Relaxed structures from a DFT study of a free-standing 0.57 nm diameter [100] nanowire of Ag (Fm-3m); 6 atoms per repeat

They can include metastable forms, forms that only their symmetry keeps from distorting, and reference structures, such as a clean host or a free molecule. Many lattices were held, and may come from another functional.

A wire (6 Ag atoms), relaxed in PBEsol:
6
Lattice="4.1051 0 0 0 15.6 0 0 -7.8 13.51" pbc="T F F"
Ag 2.053 4.482 4.84
Ag 0 3.068 5.923
Ag 0 5.814 6.173
Ag 2.053 1.986 7.337
Ag 2.053 4.732 7.587
Ag 0 3.318 8.669

A wire (6 Ag atoms), relaxed in r2SCAN:
6
Lattice="4.1051 0 0 0 15.6 0 0 -7.8 13.51" pbc="T F F"
Ag 2.053 4.509 4.789
Ag 0 3.094 5.949
Ag 0 5.865 6.145
Ag 2.053 1.935 7.365
Ag 2.052 4.706 7.561
Ag 0 3.291 8.721
